Relaxed structures from a DFT study of Ru substituting for Al at the Σ5 (310)[001] symmetric tilt grain boundary in L12 Al3Sc

They can include metastable forms and reference structures, such as a clean host or a free molecule. Learned potentials proposed many of the starting structures, and made any amorphous part.

A periodic cell (Al131RuSc44), relaxed in r2SCAN with the first 24 atoms held:
176
Lattice="8.1732 0 0 4.0866 12.923 0 0 0 29.1493" pbc="T T T"
Al 3.065 8.679 0.652
Al 7.152 8.679 0.652
Al 3.065 2.18 0.864
Al 7.152 2.18 0.864
Al 1.022 0.281 1.239
Al 5.108 0.281 1.239
Al 5.108 6.674 1.205
Al 9.195 6.674 1.205
Al 3.065 4.714 1.862
Al 7.152 4.714 1.862
Sc 7.152 11.267 1.947
Sc 11.238 11.267 1.947
Al 3.065 8.885 27.265
Al 7.152 8.885 27.265
Al 3.065 2.257 27.366
Al 7.152 2.257 27.366
Sc 5.108 10.694 28.375
Sc 9.195 10.694 28.375
Al 7.152 12.734 28.604
Al 11.238 12.734 28.604
Sc 5.108 3.984 28.725
Sc 9.195 3.984 28.725
Al 3.065 6.12 28.768
Al 7.152 6.12 28.768
Al 5.108 9.309 2.436
Al 9.195 9.311 2.436
Al 1.022 2.918 2.507
Al 5.109 2.916 2.507
Sc 3.065 7.354 3.221
Sc 7.152 7.354 3.221
Al 3.066 0.917 3.261
Al 7.153 0.918 3.261
Al 5.109 5.425 3.857
Al 9.195 5.426 3.857
Al 5.108 11.903 3.856
Al 9.195 11.904 3.856
Sc 3.067 3.512 4.545
Sc 7.152 3.512 4.545
Al 7.15 9.944 4.495
Al 11.238 9.944 4.495
Al 1.022 1.557 5.164
Al 5.109 1.557 5.166
Al 5.108 8.009 5.155
Al 9.195 8.009 5.156
Al 3.064 6.074 5.822
Al 7.152 6.075 5.822
Sc 7.151 12.534 5.799
Sc 11.238 12.534 5.799
Al 9.195 10.588 6.447
Al 5.108 4.14 6.481
Al 9.195 4.14 6.48
Al 5.108 10.588 6.451
Al 3.066 2.19 7.122
Al 7.152 2.19 7.122
Sc 3.063 8.647 7.119
Sc 7.151 8.647 7.119
Al 1.021 0.255 7.747
Al 5.107 0.248 7.752
Al 5.108 6.71 7.756
Al 9.194 6.711 7.754
Sc 3.063 4.773 8.431
Sc 7.152 4.773 8.431
Al 7.155 11.229 8.39
Al 11.232 11.229 8.39
Al 1.021 2.827 9.078
Al 5.107 2.827 9.081
Al 5.107 9.277 9.064
Al 9.194 9.276 9.066
Sc 3.066 0.872 9.69
Sc 7.148 0.872 9.689
Al 3.06 7.345 9.758
Al 7.154 7.345 9.758
Al 5.106 11.88 10.326
Al 5.106 5.442 10.371
Al 9.193 5.448 10.376
Al 9.193 11.878 10.37
Sc 7.161 9.936 10.943
Sc 11.225 9.937 10.944
Al 3.067 3.414 11.025
Al 7.148 3.414 11.024
Al 1.022 1.48 11.669
Al 5.109 1.474 11.681
Al 5.106 8.037 11.765
Al 9.194 8.058 11.803
Al 7.156 12.452 12.332
Al 11.231 12.453 12.331
Sc 3.069 5.996 12.376
Sc 7.147 5.998 12.374
Al 5.109 4.002 12.696
Al 9.194 4.008 12.694
Al 5.108 10.638 12.8
Al 9.194 10.628 12.997
Sc 3.067 2.197 13.811
Sc 7.149 2.197 13.814
Al 5.107 0.091 14.116
Al 1.021 0.154 14.053
Al 5.109 6.796 14.196
Al 9.196 6.771 14.204
Sc 3.072 8.936 14.162
Sc 7.147 8.934 14.162
Al 5.108 4.248 15.225
Al 9.198 4.234 15.229
Al 5.108 10.728 15.448
Ru 9.194 10.856 15.709
Al 3.068 6.277 15.779
Al 7.15 6.275 15.779
Al 7.184 12.557 15.785
Al 11.206 12.557 15.786
Al 5.108 8.232 16.423
Al 9.197 8.318 16.354
Sc 1.022 1.643 16.503
Sc 5.107 1.652 16.508
Al 3.062 3.616 17.004
Al 7.156 3.615 17.001
Al 7.166 10.056 17.036
Al 11.222 10.058 17.038
Sc 5.109 5.582 17.781
Sc 9.196 5.607 17.766
Al 5.108 12.016 17.823
Al 9.195 12.04 17.858
Al 3.06 1.034 18.415
Al 7.156 1.034 18.415
Al 3.065 7.539 18.371
Al 7.151 7.539 18.37
Al 1.023 2.994 19.038
Al 5.109 2.994 19.049
Sc 5.108 9.435 19.088
Sc 9.194 9.436 19.073
Al 3.06 4.932 19.699
Al 7.157 4.931 19.699
Al 7.144 11.375 19.725
Al 11.244 11.375 19.724
Sc 1.022 0.404 20.371
Sc 5.109 0.397 20.358
Al 5.109 6.872 20.368
Al 9.195 6.87 20.368
Al 3.068 2.344 20.994
Al 7.149 2.344 20.994
Al 3.063 8.791 21.027
Al 7.154 8.792 21.027
Sc 5.109 4.29 21.663
Sc 9.195 4.28 21.664
Al 5.108 10.726 21.671
Al 9.194 10.726 21.677
Al 3.064 6.218 22.304
Al 7.154 6.218 22.304
Al 7.154 12.665 22.299
Al 11.236 12.665 22.299
Al 1.021 1.694 22.937
Al 5.109 1.692 22.933
Sc 5.108 8.147 22.988
Sc 9.195 8.146 22.989
Al 3.065 3.641 23.607
Al 7.152 3.642 23.607
Al 7.153 10.085 23.633
Al 11.238 10.084 23.635
Sc 5.108 12.038 24.237
Sc 9.196 12.038 24.245
Al 5.109 5.573 24.308
Al 9.195 5.572 24.31
Al 3.066 1.032 24.873
Al 7.152 1.032 24.872
Al 3.066 7.466 24.933
Al 7.153 7.465 24.933
Sc 1.022 2.971 25.481
Sc 5.109 2.973 25.48
Al 5.108 9.489 25.584
Al 9.195 9.489 25.586
Al 7.15 11.405 26.222
Al 11.239 11.405 26.222
Al 3.064 4.865 26.335
Al 7.152 4.865 26.335
Al 1.021 0.447 26.892
Al 5.108 0.449 26.892
Sc 5.108 6.901 26.939
Sc 9.195 6.902 26.939

A periodic cell (Al131RuSc44), relaxed in r2SCAN with the first 24 atoms held:
176
Lattice="8.1732 0 0 4.0866 12.923 0 0 0 29.1493" pbc="T T T"
Al 3.065 8.679 0.652
Al 7.152 8.679 0.652
Al 3.065 2.18 0.864
Al 7.152 2.18 0.864
Al 1.022 0.281 1.239
Al 5.108 0.281 1.239
Al 5.108 6.674 1.205
Al 9.195 6.674 1.205
Al 3.065 4.714 1.862
Al 7.152 4.714 1.862
Sc 7.152 11.267 1.947
Sc 11.238 11.267 1.947
Al 3.065 8.885 27.265
Al 7.152 8.885 27.265
Al 3.065 2.257 27.366
Al 7.152 2.257 27.366
Sc 5.108 10.694 28.375
Sc 9.195 10.694 28.375
Al 7.152 12.734 28.604
Al 11.238 12.734 28.604
Sc 5.108 3.984 28.725
Sc 9.195 3.984 28.725
Al 3.065 6.12 28.768
Al 7.152 6.12 28.768
Al 5.109 9.309 2.436
Al 9.195 9.309 2.437
Al 1.023 2.915 2.508
Al 5.108 2.916 2.507
Sc 3.065 7.352 3.222
Sc 7.152 7.351 3.221
Al 3.067 0.917 3.261
Al 7.154 0.916 3.26
Al 5.108 5.423 3.859
Al 9.195 5.423 3.859
Al 5.108 11.901 3.856
Al 9.195 11.901 3.856
Sc 3.066 3.509 4.547
Sc 7.152 3.509 4.546
Al 7.151 9.94 4.494
Al 11.238 9.941 4.495
Al 1.022 1.554 5.165
Al 5.109 1.555 5.165
Al 5.108 8.004 5.156
Al 9.195 8.004 5.157
Al 3.065 6.069 5.825
Al 7.151 6.07 5.824
Sc 7.151 12.531 5.797
Sc 11.238 12.531 5.798
Al 5.108 10.584 6.447
Al 9.195 10.584 6.447
Al 5.108 4.137 6.483
Al 9.195 4.136 6.482
Al 3.065 2.186 7.124
Al 7.152 2.186 7.123
Sc 3.064 8.64 7.122
Sc 7.151 8.64 7.118
Al 1.021 0.249 7.748
Al 5.107 0.249 7.748
Al 5.109 6.703 7.759
Al 9.194 6.703 7.759
Sc 3.064 4.764 8.437
Sc 7.151 4.765 8.433
Al 7.15 11.226 8.383
Al 11.237 11.226 8.385
Al 1.02 2.823 9.085
Al 5.108 2.823 9.085
Al 5.108 9.27 9.06
Al 9.193 9.27 9.061
Sc 3.063 0.868 9.697
Sc 7.15 0.867 9.692
Al 3.064 7.334 9.764
Al 7.151 7.333 9.764
Al 5.106 11.874 10.325
Al 9.194 11.874 10.325
Al 5.109 5.443 10.385
Al 9.191 5.443 10.386
Sc 7.15 9.932 10.929
Sc 11.237 9.929 10.932
Al 3.064 3.411 11.033
Al 7.152 3.411 11.033
Al 1.019 1.48 11.679
Al 5.111 1.48 11.679
Al 5.112 8.031 11.783
Al 9.188 8.032 11.784
Al 7.15 12.445 12.343
Al 11.237 12.447 12.345
Sc 3.065 5.994 12.395
Sc 7.151 5.998 12.41
Al 5.109 4.002 12.699
Al 9.196 4.002 12.7
Al 5.111 10.632 12.825
Al 9.191 10.632 12.825
Sc 3.064 2.197 13.815
Sc 7.152 2.205 13.831
Al 1.017 0.15 14.079
Al 5.111 0.151 14.079
Al 5.11 6.815 14.247
Al 9.195 6.814 14.247
Sc 3.065 8.902 14.169
Sc 7.153 8.938 14.163
Al 5.123 4.244 15.228
Al 9.183 4.242 15.229
Al 5.015 10.689 15.476
Al 9.287 10.69 15.476
Al 3.067 6.185 15.781
Al 7.153 6.249 15.799
Al 7.153 12.585 15.874
Al 11.238 12.586 15.928
Sc 1.035 1.664 16.526
Sc 5.096 1.664 16.526
Al 4.966 8.276 16.471
Al 9.339 8.274 16.472
Al 3.067 3.621 17.011
Al 7.152 3.611 17.018
Al 7.15 10.012 17.047
Ru 11.237 10.156 17.005
Sc 5.109 5.593 17.781
Sc 9.196 5.593 17.781
Al 5.015 11.97 17.808
Al 9.29 11.969 17.808
Al 3.066 7.625 18.33
Al 3.065 1.03 18.43
Al 7.151 1.061 18.433
Al 7.152 7.53 18.372
Al 1.024 2.991 19.058
Al 5.109 2.993 19.057
Sc 5.128 9.42 19.116
Sc 9.175 9.421 19.115
Al 11.237 11.332 19.602
Al 3.065 4.935 19.703
Al 7.152 4.928 19.708
Al 7.151 11.377 19.684
Sc 1.025 0.394 20.356
Sc 5.106 0.394 20.355
Al 5.1 6.869 20.372
Al 9.205 6.869 20.373
Al 3.065 2.348 20.999
Al 7.151 2.344 20.999
Al 3.065 8.784 21.035
Al 7.152 8.796 21.032
Sc 5.107 4.292 21.669
Sc 9.198 4.292 21.67
Al 5.096 10.731 21.663
Al 9.206 10.732 21.662
Al 3.066 6.222 22.317
Al 7.152 6.218 22.312
Al 7.153 12.668 22.293
Al 11.239 12.666 22.283
Al 1.026 1.697 22.933
Al 5.104 1.697 22.932
Sc 5.111 8.151 22.989
Sc 9.193 8.151 22.99
Al 3.066 3.643 23.61
Al 7.151 3.645 23.61
Al 7.153 10.091 23.634
Al 11.239 10.085 23.631
Sc 5.105 12.042 24.232
Sc 9.199 12.041 24.233
Al 5.11 5.575 24.312
Al 9.194 5.575 24.314
Al 3.066 1.033 24.867
Al 7.152 1.034 24.865
Al 3.066 7.466 24.935
Al 7.153 7.468 24.935
Sc 1.022 2.972 25.481
Sc 5.108 2.972 25.481
Al 5.109 9.493 25.584
Al 9.194 9.493 25.584
Al 7.151 11.407 26.218
Al 11.238 11.407 26.218
Al 3.065 4.866 26.337
Al 7.151 4.865 26.338
Al 1.02 0.447 26.889
Al 5.109 0.448 26.889
Sc 5.109 6.905 26.942
Sc 9.195 6.905 26.941

A periodic cell (Al131RuSc44), relaxed in r2SCAN with the first 24 atoms held:
176
Lattice="8.1732 0 0 4.0866 12.923 0 0 0 29.1493" pbc="T T T"
Al 3.065 8.679 0.652
Al 7.152 8.679 0.652
Al 3.065 2.18 0.864
Al 7.152 2.18 0.864
Al 1.022 0.281 1.239
Al 5.108 0.281 1.239
Al 5.108 6.674 1.205
Al 9.195 6.674 1.205
Al 3.065 4.714 1.862
Al 7.152 4.714 1.862
Sc 7.152 11.267 1.947
Sc 11.238 11.267 1.947
Al 3.065 8.885 27.265
Al 7.152 8.885 27.265
Al 3.065 2.257 27.366
Al 7.152 2.257 27.366
Sc 5.108 10.694 28.375
Sc 9.195 10.694 28.375
Al 7.152 12.734 28.604
Al 11.238 12.734 28.604
Sc 5.108 3.984 28.725
Sc 9.195 3.984 28.725
Al 3.065 6.12 28.768
Al 7.152 6.12 28.768
Al 5.108 9.311 2.436
Al 9.195 9.312 2.437
Al 1.022 2.918 2.506
Al 5.109 2.919 2.506
Sc 3.064 7.358 3.22
Sc 7.153 7.358 3.22
Al 3.066 0.92 3.258
Al 7.152 0.92 3.259
Al 5.108 5.43 3.856
Al 9.194 5.429 3.857
Al 5.107 11.907 3.856
Al 9.194 11.907 3.856
Sc 3.067 3.517 4.541
Sc 7.151 3.517 4.541
Al 7.154 9.948 4.499
Al 11.236 9.949 4.498
Al 1.022 1.564 5.158
Al 5.109 1.563 5.159
Al 5.108 8.015 5.157
Al 9.195 8.013 5.159
Al 3.066 6.082 5.822
Al 7.149 6.082 5.822
Sc 7.15 12.543 5.796
Sc 11.239 12.543 5.796
Al 5.108 10.596 6.449
Al 5.108 4.149 6.476
Al 9.195 4.148 6.473
Al 9.195 10.597 6.455
Al 3.066 2.202 7.118
Al 7.149 2.202 7.118
Sc 3.064 8.652 7.128
Sc 7.15 8.652 7.128
Al 1.021 0.268 7.746
Al 5.107 0.269 7.743
Al 5.108 6.717 7.76
Al 9.195 6.709 7.751
Sc 3.07 4.779 8.426
Sc 7.143 4.779 8.425
Al 7.145 11.246 8.384
Al 11.242 11.246 8.384
Al 5.107 2.846 9.08
Al 1.02 2.85 9.068
Al 5.107 9.281 9.068
Al 9.194 9.29 9.06
Sc 3.062 0.9 9.691
Sc 7.152 0.9 9.69
Al 3.039 7.348 9.775
Al 7.175 7.349 9.775
Al 5.106 11.897 10.321
Al 9.193 11.896 10.314
Al 9.192 5.447 10.358
Al 5.106 5.472 10.394
Sc 7.156 9.945 10.928
Sc 11.23 9.944 10.928
Al 3.045 3.451 11.039
Al 7.169 3.452 11.039
Al 1.02 1.535 11.669
Al 5.108 1.52 11.665
Al 5.106 8.051 11.787
Al 9.193 8.012 11.938
Al 7.151 12.469 12.33
Al 11.235 12.469 12.329
Sc 3.044 6.044 12.418
Sc 7.17 6.045 12.416
Al 5.107 4.039 12.702
Al 9.194 4.121 12.74
Al 5.106 10.641 12.807
Al 9.193 10.679 12.792
Sc 3.059 2.208 13.801
Sc 7.154 2.207 13.801
Al 1.02 0.17 14.039
Al 5.107 0.184 14.037
Sc 2.977 8.87 14.134
Sc 7.237 8.868 14.134
Al 5.108 6.783 14.217
Ru 9.193 6.609 14.315
Al 5.109 4.243 15.228
Al 9.197 4.247 15.258
Al 5.107 10.71 15.433
Al 9.192 10.742 15.441
Al 3.036 6.225 15.731
Al 7.179 6.226 15.734
Al 7.149 12.652 15.816
Al 11.241 12.653 15.82
Al 9.195 8.154 16.334
Al 5.111 8.193 16.438
Sc 1.022 1.675 16.511
Sc 5.107 1.662 16.52
Al 3.066 3.621 17.014
Al 7.151 3.621 17.014
Al 7.153 10.005 17.055
Al 11.232 10.005 17.053
Sc 5.108 5.577 17.769
Sc 9.195 5.579 17.77
Al 5.109 12.018 17.815
Al 9.194 12.017 17.822
Al 3.063 1.031 18.419
Al 7.156 1.03 18.418
Al 3.067 7.5 18.378
Al 7.15 7.5 18.379
Al 1.022 2.984 19.068
Al 5.109 2.99 19.056
Sc 5.108 9.426 19.103
Sc 9.194 9.413 19.078
Al 3.064 4.917 19.712
Al 7.151 4.917 19.713
Al 7.153 11.364 19.721
Al 11.235 11.365 19.72
Sc 1.023 0.383 20.357
Sc 5.109 0.393 20.353
Al 5.108 6.847 20.366
Al 9.195 6.846 20.369
Al 3.062 2.334 21.008
Al 7.154 2.334 21.008
Al 3.061 8.783 21.025
Al 7.156 8.783 21.025
Sc 5.109 4.274 21.677
Sc 9.195 4.274 21.681
Al 5.109 10.725 21.674
Al 9.195 10.723 21.669
Al 3.064 6.207 22.309
Al 7.153 6.207 22.309
Al 7.153 12.659 22.3
Al 11.237 12.659 22.299
Al 1.022 1.683 22.941
Al 5.109 1.685 22.939
Sc 5.108 8.143 22.978
Sc 9.196 8.142 22.983
Al 3.066 3.635 23.615
Al 7.152 3.635 23.615
Al 7.154 10.081 23.631
Al 11.238 10.081 23.63
Sc 5.109 12.032 24.244
Sc 9.196 12.034 24.243
Al 5.108 5.568 24.31
Al 9.195 5.569 24.313
Al 3.066 1.026 24.875
Al 7.153 1.026 24.874
Al 3.067 7.462 24.931
Al 7.153 7.463 24.931
Sc 1.022 2.968 25.483
Sc 5.109 2.967 25.483
Al 5.108 9.485 25.583
Al 9.195 9.485 25.584
Al 7.15 11.403 26.221
Al 11.238 11.402 26.222
Al 3.065 4.863 26.336
Al 7.153 4.863 26.337
Al 1.022 0.445 26.893
Al 5.108 0.446 26.894
Sc 5.108 6.899 26.938
Sc 9.195 6.901 26.938

A periodic cell (Al131RuSc44), relaxed in r2SCAN with the first 24 atoms held:
176
Lattice="8.1732 0 0 4.0866 12.923 0 0 0 29.1493" pbc="T T T"
Al 3.065 8.679 0.652
Al 7.152 8.679 0.652
Al 3.065 2.18 0.864
Al 7.152 2.18 0.864
Al 1.022 0.281 1.239
Al 5.108 0.281 1.239
Al 5.108 6.674 1.205
Al 9.195 6.674 1.205
Al 3.065 4.714 1.862
Al 7.152 4.714 1.862
Sc 7.152 11.267 1.947
Sc 11.238 11.267 1.947
Al 3.065 8.885 27.265
Al 7.152 8.885 27.265
Al 3.065 2.257 27.366
Al 7.152 2.257 27.366
Sc 5.108 10.694 28.375
Sc 9.195 10.694 28.375
Al 7.152 12.734 28.604
Al 11.238 12.734 28.604
Sc 5.108 3.984 28.725
Sc 9.195 3.984 28.725
Al 3.065 6.12 28.768
Al 7.152 6.12 28.768
Al 5.108 9.308 2.435
Al 9.195 9.308 2.436
Al 1.022 2.916 2.507
Al 5.109 2.917 2.506
Sc 3.065 7.35 3.223
Sc 7.152 7.35 3.223
Al 3.066 0.917 3.26
Al 7.151 0.917 3.26
Al 5.108 5.421 3.859
Al 9.195 5.421 3.858
Al 5.108 11.901 3.854
Al 9.194 11.903 3.853
Sc 3.065 3.509 4.546
Sc 7.153 3.508 4.545
Al 7.149 9.941 4.491
Al 11.239 9.941 4.491
Al 1.022 1.556 5.166
Al 5.108 1.556 5.165
Al 5.108 8.004 5.154
Al 9.195 8.003 5.154
Al 3.062 6.066 5.828
Al 7.154 6.065 5.828
Sc 7.151 12.534 5.792
Sc 11.237 12.534 5.793
Al 5.108 10.584 6.439
Al 9.194 10.587 6.44
Al 5.109 4.132 6.487
Al 9.195 4.13 6.489
Al 3.069 2.185 7.126
Al 7.147 2.185 7.127
Sc 3.064 8.641 7.113
Sc 7.151 8.641 7.112
Al 1.021 0.255 7.744
Al 5.107 0.258 7.745
Al 5.108 6.703 7.757
Al 9.195 6.703 7.76
Sc 3.063 4.76 8.445
Sc 7.15 4.761 8.446
Al 7.149 11.232 8.374
Al 11.238 11.233 8.374
Al 5.108 9.28 9.044
Al 9.193 9.278 9.046
Al 1.02 2.81 9.091
Al 5.107 2.819 9.091
Sc 3.064 0.865 9.699
Sc 7.15 0.864 9.7
Al 3.069 7.344 9.758
Al 7.146 7.345 9.758
Al 5.107 11.88 10.301
Al 9.193 11.889 10.321
Al 5.106 5.444 10.385
Al 9.192 5.452 10.382
Sc 7.156 9.953 10.91
Sc 11.23 9.952 10.909
Al 3.053 3.396 11.048
Al 7.161 3.397 11.048
Al 5.108 1.471 11.694
Al 1.022 1.386 11.808
Al 9.193 8.049 11.756
Al 5.107 8.075 11.781
Sc 3.065 6.005 12.386
Sc 7.149 6.003 12.386
Al 7.085 12.456 12.444
Al 11.303 12.457 12.445
Al 5.107 3.999 12.7
Al 9.194 4.001 12.693
Al 5.107 10.703 12.779
Al 9.194 10.687 12.79
Sc 7.177 2.218 13.849
Sc 3.037 2.218 13.852
Al 5.108 0.213 14.048
Ru 1.024 0.072 14.118
Sc 3.068 8.961 14.138
Sc 7.147 8.961 14.137
Al 5.108 6.823 14.196
Al 9.194 6.838 14.186
Al 5.111 4.282 15.224
Al 9.197 4.311 15.215
Al 5.107 10.825 15.404
Al 9.193 10.765 15.43
Al 7.106 12.672 15.703
Al 11.286 12.672 15.7
Al 3.066 6.29 15.777
Al 7.152 6.29 15.777
Sc 1.02 1.696 16.447
Al 9.196 8.238 16.425
Al 5.11 8.268 16.408
Sc 5.11 1.686 16.508
Al 3.067 3.644 16.992
Al 7.152 3.645 16.994
Al 7.15 10.061 17.058
Al 11.237 10.06 17.057
Sc 5.109 5.6 17.785
Sc 9.196 5.607 17.788
Al 5.108 12.043 17.834
Al 9.195 12.034 17.801
Al 3.06 1.029 18.386
Al 7.158 1.029 18.388
Al 3.068 7.531 18.404
Al 7.149 7.531 18.403
Al 1.022 2.996 19.034
Al 5.109 2.996 19.047
Sc 5.108 9.437 19.1
Sc 9.194 9.44 19.093
Al 3.064 4.93 19.709
Al 7.152 4.931 19.708
Al 7.151 11.381 19.724
Al 11.238 11.382 19.726
Sc 5.108 0.401 20.341
Sc 1.023 0.4 20.355
Al 5.108 6.867 20.378
Al 9.196 6.868 20.38
Al 3.064 2.345 20.992
Al 7.153 2.345 20.992
Al 3.064 8.797 21.035
Al 7.153 8.796 21.035
Sc 5.108 4.282 21.667
Sc 9.196 4.284 21.669
Al 5.109 10.736 21.679
Al 9.195 10.737 21.673
Al 3.065 6.218 22.308
Al 7.152 6.218 22.307
Al 7.152 12.669 22.296
Al 11.238 12.669 22.296
Al 1.022 1.693 22.934
Al 5.107 1.693 22.934
Sc 5.109 8.152 22.989
Sc 9.195 8.151 22.99
Al 3.065 3.639 23.608
Al 7.151 3.639 23.607
Al 7.152 10.09 23.635
Al 11.24 10.09 23.635
Sc 5.109 12.043 24.245
Sc 9.195 12.041 24.243
Al 5.108 5.573 24.309
Al 9.195 5.573 24.31
Al 3.067 1.035 24.87
Al 7.152 1.035 24.871
Al 3.066 7.467 24.933
Al 7.154 7.467 24.933
Sc 1.022 2.972 25.48
Sc 5.109 2.972 25.481
Al 5.108 9.492 25.587
Al 9.195 9.491 25.586
Al 7.151 11.406 26.223
Al 11.238 11.407 26.223
Al 3.066 4.864 26.335
Al 7.152 4.866 26.335
Al 1.021 0.45 26.894
Al 5.108 0.449 26.893
Sc 5.108 6.902 26.939
Sc 9.195 6.902 26.939

A periodic cell (Al131RuSc44), relaxed in r2SCAN with the first 24 atoms held:
176
Lattice="8.1732 0 0 4.0866 12.923 0 0 0 29.1493" pbc="T T T"
Al 3.065 8.679 0.652
Al 7.152 8.679 0.652
Al 3.065 2.18 0.864
Al 7.152 2.18 0.864
Al 1.022 0.281 1.239
Al 5.108 0.281 1.239
Al 5.108 6.674 1.205
Al 9.195 6.674 1.205
Al 3.065 4.714 1.862
Al 7.152 4.714 1.862
Sc 7.152 11.267 1.947
Sc 11.238 11.267 1.947
Al 3.065 8.885 27.265
Al 7.152 8.885 27.265
Al 3.065 2.257 27.366
Al 7.152 2.257 27.366
Sc 5.108 10.694 28.375
Sc 9.195 10.694 28.375
Al 7.152 12.734 28.604
Al 11.238 12.734 28.604
Sc 5.108 3.984 28.725
Sc 9.195 3.984 28.725
Al 3.065 6.12 28.768
Al 7.152 6.12 28.768
Al 5.108 9.308 2.436
Al 9.195 9.309 2.437
Al 1.023 2.916 2.506
Al 5.109 2.914 2.507
Sc 3.065 7.35 3.221
Sc 7.152 7.349 3.221
Al 3.065 0.915 3.26
Al 7.153 0.915 3.26
Al 5.108 5.42 3.858
Al 9.195 5.421 3.859
Al 5.107 11.898 3.855
Al 9.194 11.898 3.855
Sc 3.066 3.507 4.544
Sc 7.152 3.507 4.544
Al 7.151 9.938 4.493
Al 11.238 9.938 4.494
Al 1.022 1.552 5.161
Al 5.109 1.552 5.161
Al 5.108 8.001 5.156
Al 9.195 8.001 5.156
Al 3.065 6.067 5.824
Al 7.151 6.067 5.824
Sc 7.15 12.528 5.795
Sc 11.238 12.528 5.795
Al 5.108 10.579 6.444
Al 9.195 10.58 6.443
Al 5.108 4.135 6.48
Al 9.195 4.134 6.481
Al 3.066 2.184 7.12
Al 7.15 2.184 7.12
Sc 3.063 8.634 7.12
Sc 7.151 8.635 7.121
Al 1.021 0.248 7.741
Al 5.107 0.246 7.742
Al 5.108 6.699 7.759
Al 9.194 6.697 7.76
Sc 3.065 4.761 8.434
Sc 7.149 4.762 8.434
Al 7.152 11.221 8.378
Al 11.236 11.221 8.378
Al 1.02 2.823 9.08
Al 5.107 2.823 9.082
Al 5.107 9.261 9.058
Al 9.194 9.267 9.059
Sc 3.064 0.864 9.687
Sc 7.15 0.864 9.686
Al 3.063 7.326 9.77
Al 7.151 7.326 9.769
Al 5.107 11.868 10.311
Al 9.194 11.868 10.313
Al 5.105 5.44 10.394
Al 9.193 5.439 10.386
Sc 7.147 9.925 10.922
Sc 11.239 9.925 10.922
Al 3.066 3.41 11.028
Al 7.149 3.409 11.027
Al 1.021 1.478 11.663
Al 5.109 1.48 11.666
Al 5.106 8.021 11.793
Al 9.194 8.024 11.795
Al 7.15 12.441 12.33
Al 11.237 12.441 12.33
Sc 3.055 5.992 12.418
Sc 7.16 5.994 12.415
Al 5.109 3.993 12.706
Al 9.193 3.989 12.69
Al 5.107 10.641 12.808
Al 9.193 10.634 12.8
Sc 3.066 2.178 13.803
Sc 7.149 2.177 13.804
Al 1.022 0.145 14.051
Al 5.108 0.124 14.06
Sc 3.091 8.936 14.162
Sc 7.126 8.937 14.166
Al 5.108 6.77 14.284
Al 9.195 6.917 14.296
Al 5.106 4.251 15.231
Al 9.199 4.279 15.201
Al 9.193 10.598 15.477
Al 5.108 10.69 15.488
Al 7.168 12.602 15.836
Al 11.224 12.603 15.836
Al 2.997 6.401 15.865
Al 7.22 6.4 15.866
Sc 1.023 1.657 16.506
Sc 5.108 1.696 16.504
Al 5.108 8.208 16.49
Ru 9.192 8.256 16.496
Al 3.055 3.646 16.982
Al 7.162 3.646 16.98
Al 7.197 9.928 17.061
Al 11.188 9.929 17.06
Sc 5.108 5.591 17.779
Sc 9.195 5.562 17.782
Al 5.109 12.02 17.83
Al 9.195 12.052 17.822
Al 7.147 1.05 18.418
Al 3.07 1.05 18.419
Al 2.993 7.537 18.358
Al 7.222 7.537 18.359
Al 1.023 2.998 19.049
Al 5.108 3.002 19.052
Sc 5.107 9.436 19.106
Sc 9.193 9.468 19.123
Al 3.056 4.94 19.705
Al 7.16 4.94 19.705
Al 7.152 11.386 19.71
Al 11.237 11.386 19.71
Sc 1.022 0.401 20.354
Sc 5.109 0.407 20.364
Al 5.108 6.87 20.362
Al 9.194 6.865 20.391
Al 3.066 2.349 21.001
Al 7.15 2.349 21.001
Al 3.059 8.794 21.025
Al 7.157 8.795 21.025
Sc 5.108 4.298 21.662
Sc 9.195 4.282 21.68
Al 5.108 10.739 21.671
Al 9.195 10.74 21.678
Al 3.062 6.219 22.314
Al 7.155 6.219 22.314
Al 7.153 12.675 22.301
Al 11.238 12.676 22.3
Al 1.021 1.695 22.938
Al 5.109 1.699 22.937
Sc 5.108 8.154 22.974
Sc 9.195 8.156 22.994
Al 3.067 3.647 23.611
Al 7.15 3.646 23.611
Al 7.152 10.092 23.637
Al 11.239 10.092 23.636
Sc 5.109 12.045 24.244
Sc 9.196 12.045 24.245
Al 5.109 5.578 24.309
Al 9.195 5.576 24.316
Al 3.067 1.036 24.872
Al 7.153 1.036 24.872
Al 3.068 7.469 24.932
Al 7.152 7.47 24.931
Sc 1.022 2.973 25.482
Sc 5.108 2.975 25.482
Al 5.108 9.492 25.583
Al 9.195 9.493 25.587
Al 7.15 11.407 26.222
Al 11.239 11.407 26.222
Al 3.064 4.866 26.338
Al 7.153 4.866 26.338
Al 1.022 0.45 26.894
Al 5.108 0.451 26.893
Sc 5.108 6.904 26.942
Sc 9.195 6.905 26.941
